Relaxed structures: P63/mmc Ru(0001) on Fm-3m CaF2(111)

13 cells of Ru(0001) on 7 of CaF2(111), with [52-70] along [2-31]; the film is strained by +4.3% and +4.3% in the plane and −2.0% along its normal. The learned potential PET-MAD placed the film on the substrate, for up to three pairs of terminations. DFT then relaxed up to 6 Å on each side of the interface, with the rest of the substrate held and the rest of the film rigid, and the same atoms of each slab alone.

The strained slab of P63/mmc Ru(0001) alone (Ru78), relaxed in r2SCAN+rVV10:
78
Lattice="-1.9187 9.9698 0 -7.6747 -6.6465 0 0 0 24" pbc="T T F"
Ru -6.805 -5.779 6.886
Ru -5.181 -3.479 6.886
Ru -7.986 -3.223 6.886
Ru -3.558 -1.178 6.886
Ru -6.362 -0.922 6.886
Ru -1.934 1.123 6.886
Ru -4.739 1.379 6.886
Ru -7.543 1.634 6.886
Ru -3.115 3.679 6.886
Ru -5.919 3.935 6.886
Ru -1.492 5.98 6.886
Ru -4.296 6.236 6.886
Ru -2.672 8.536 6.886
Ru -6.653 -4.163 8.864
Ru -5.029 -1.862 8.864
Ru -7.833 -1.607 8.864
Ru -0.601 0.183 8.864
Ru -3.406 0.439 8.864
Ru -6.21 0.694 8.864
Ru -9.014 0.95 8.864
Ru -1.782 2.739 8.864
Ru -4.586 2.995 8.864
Ru -7.391 3.251 8.864
Ru -2.963 5.296 8.864
Ru -5.767 5.551 8.864
Ru -4.144 7.852 8.864
Ru -6.808 -5.794 10.947
Ru -5.184 -3.494 10.947
Ru -7.988 -3.238 10.947
Ru -3.561 -1.193 10.947
Ru -6.365 -0.937 10.947
Ru -1.937 1.108 10.947
Ru -4.741 1.363 10.947
Ru -7.545 1.619 10.947
Ru -3.118 3.664 10.947
Ru -5.922 3.92 10.947
Ru -1.494 5.965 10.947
Ru -4.298 6.22 10.947
Ru -2.675 8.521 10.947
Ru -6.652 -4.166 13.033
Ru -5.028 -1.866 13.033
Ru -7.832 -1.61 13.033
Ru -0.6 0.179 13.033
Ru -3.405 0.435 13.033
Ru -6.209 0.691 13.033
Ru -9.013 0.946 13.033
Ru -1.781 2.736 13.033
Ru -4.585 2.991 13.033
Ru -7.389 3.247 13.033
Ru -2.962 5.292 13.033
Ru -5.766 5.548 13.033
Ru -4.143 7.848 13.033
Ru -6.8 -5.784 15.138
Ru -5.176 -3.483 15.138
Ru -7.981 -3.228 15.138
Ru -3.553 -1.183 15.138
Ru -6.357 -0.927 15.138
Ru -1.929 1.118 15.138
Ru -4.734 1.374 15.138
Ru -7.538 1.629 15.138
Ru -3.11 3.674 15.138
Ru -5.914 3.93 15.138
Ru -1.487 5.975 15.138
Ru -4.291 6.231 15.138
Ru -2.667 8.532 15.138
Ru -6.652 -4.166 17.136
Ru -5.029 -1.865 17.136
Ru -7.833 -1.609 17.136
Ru -0.601 0.18 17.136
Ru -3.405 0.436 17.136
Ru -6.21 0.691 17.136
Ru -9.014 0.947 17.136
Ru -1.782 2.736 17.136
Ru -4.586 2.992 17.136
Ru -7.39 3.248 17.136
Ru -2.963 5.293 17.136
Ru -5.767 5.548 17.136
Ru -4.143 7.849 17.136
